Relaxed surfaces of SnRh2In2 (P-3m1)

Miller indices refer to the conventional cell with roughly a = 4.5 Å, c = 5.5 Å. A slab's termination, or an adsorbate's site, needn't be the most stable one. Unless it was free, the lattice is the bulk crystal's, which may come from another functional.

A (01-11) slab (6 In, 6 Rh and 3 Sn atoms), relaxed in r2SCAN:
15
Lattice="4.4548 0 0 -2.2274 6.7709 0 0 0 22.623" pbc="T T F"
In 2.227 3.784 7.306
Rh 0 5.39 7.725
Sn 0 0.105 7.98
Rh 2.227 1.412 8.773
In 0 3.101 9.14
In 0 5.87 10.363
Rh 0 0.806 10.683
Sn 2.227 2.198 11.311
Rh 0 3.591 11.94
In 2.227 5.297 12.26
In 0 1.296 13.483
Rh 2.227 2.985 13.85
Sn 0 4.291 14.643
Rh 2.227 5.777 14.898
In 2.227 0.612 15.317

A (01-11) slab with H added as an adsorbate (1 H, 12 In, 12 Rh and 6 Sn atoms), relaxed in r2SCAN with the first 16 atoms held:
31
Lattice="2.2274 6.7709 0 -8.9096 0 0 0 0 22.623" pbc="T T F"
In -6.682 3.784 6.056
In -2.227 3.784 6.056
Rh -4.455 5.39 6.475
Rh 0 5.39 6.475
Sn -4.455 0.105 6.73
Sn 0 0.105 6.73
Rh -6.682 1.412 7.523
Rh -2.227 1.412 7.523
In -4.455 3.101 7.89
In 0 3.101 7.89
In -4.455 5.87 9.113
In 0 5.87 9.113
Rh -4.455 0.806 9.433
Rh 0 0.806 9.433
Sn -6.682 2.198 10.061
Sn -2.227 2.198 10.061
Rh -4.458 3.598 10.672
Rh 0 3.591 10.688
In -6.685 5.278 11.005
In -2.227 5.293 11.014
In -4.455 1.292 12.204
In -0.007 1.288 12.209
Rh -6.677 2.943 12.614
Rh -2.243 3.009 12.611
Sn -4.47 4.259 13.403
Sn 0.003 4.257 13.405
Rh -6.691 5.756 13.641
Rh -2.227 5.789 13.759
In -6.716 0.581 14.035
In -2.201 0.591 14.021
H -4.465 0.133 14.92

A (01-11) slab with H added as an adsorbate (1 H, 12 In, 12 Rh and 6 Sn atoms), relaxed in r2SCAN with the first 16 atoms held:
31
Lattice="2.2274 6.7709 0 -8.9096 0 0 0 0 22.623" pbc="T T F"
In -6.682 3.784 6.056
In -2.227 3.784 6.056
Rh -4.455 5.39 6.475
Rh 0 5.39 6.475
Sn -4.455 0.105 6.73
Sn 0 0.105 6.73
Rh -6.682 1.412 7.523
Rh -2.227 1.412 7.523
In -4.455 3.101 7.89
In 0 3.101 7.89
In -4.455 5.87 9.113
In 0 5.87 9.113
Rh -4.455 0.806 9.433
Rh 0 0.806 9.433
Sn -6.682 2.198 10.061
Sn -2.227 2.198 10.061
Rh -4.474 3.583 10.7
Rh 0.014 3.586 10.694
In -6.683 5.298 11.002
In -2.232 5.298 11.002
In -4.46 1.298 12.231
In -0.003 1.304 12.228
Rh -2.229 2.981 12.605
Rh -6.69 3.017 12.716
Sn -4.433 4.319 13.348
Sn -0.029 4.352 13.331
Rh -6.685 5.809 13.642
Rh -2.233 5.801 13.662
In -6.687 0.53 14.081
In -2.227 0.621 14.063
H -6.711 2.668 14.297

A (01-11) slab with S added as an adsorbate (12 In, 12 Rh, 1 S and 6 Sn atoms), relaxed in r2SCAN with the first 16 atoms held:
31
Lattice="2.2274 6.7709 0 -8.9096 0 0 0 0 22.623" pbc="T T F"
In -6.682 3.784 6.056
In -2.227 3.784 6.056
Rh -4.455 5.39 6.475
Rh 0 5.39 6.475
Sn -4.455 0.105 6.73
Sn 0 0.105 6.73
Rh -6.682 1.412 7.523
Rh -2.227 1.412 7.523
In -4.455 3.101 7.89
In 0 3.101 7.89
In -4.455 5.87 9.113
In 0 5.87 9.113
Rh -4.455 0.806 9.433
Rh 0 0.806 9.433
Sn -6.682 2.198 10.061
Sn -2.227 2.198 10.061
Rh -4.444 3.602 10.671
Rh -0.011 3.599 10.676
In -6.688 5.292 10.988
In -2.221 5.306 11.03
In -4.467 1.312 12.231
In 0.013 1.27 12.219
Rh -6.692 3.008 12.584
Rh -2.225 2.976 12.599
Sn -4.418 4.361 13.337
Sn -0.04 4.301 13.383
Rh -6.69 5.672 13.683
Rh -2.216 5.867 13.702
In -6.655 0.788 14.244
In -2.241 0.765 14.235
S 0.02 0.333 15.51

A (01-11) slab with S added as an adsorbate (12 In, 12 Rh, 1 S and 6 Sn atoms), relaxed in r2SCAN with the first 16 atoms held:
31
Lattice="2.2274 6.7709 0 -8.9096 0 0 0 0 22.623" pbc="T T F"
In -6.682 3.784 6.056
In -2.227 3.784 6.056
Rh -4.455 5.39 6.475
Rh 0 5.39 6.475
Sn -4.455 0.105 6.73
Sn 0 0.105 6.73
Rh -6.682 1.412 7.523
Rh -2.227 1.412 7.523
In -4.455 3.101 7.89
In 0 3.101 7.89
In -4.455 5.87 9.113
In 0 5.87 9.113
Rh -4.455 0.806 9.433
Rh 0 0.806 9.433
Sn -6.682 2.198 10.061
Sn -2.227 2.198 10.061
Rh -4.452 3.597 10.661
Rh 0.002 3.589 10.721
In -6.696 5.309 11.035
In -2.231 5.307 11.001
In -4.453 1.314 12.235
In 0.032 1.282 12.233
Rh -2.231 2.948 12.602
Rh -6.59 3.024 12.655
Sn -4.369 4.362 13.276
Sn -0.135 4.353 13.361
Rh -6.659 5.73 13.74
Rh -2.255 5.873 13.69
In -6.714 0.599 14.131
In -2.181 0.632 14.084
S -7.218 3.651 14.898
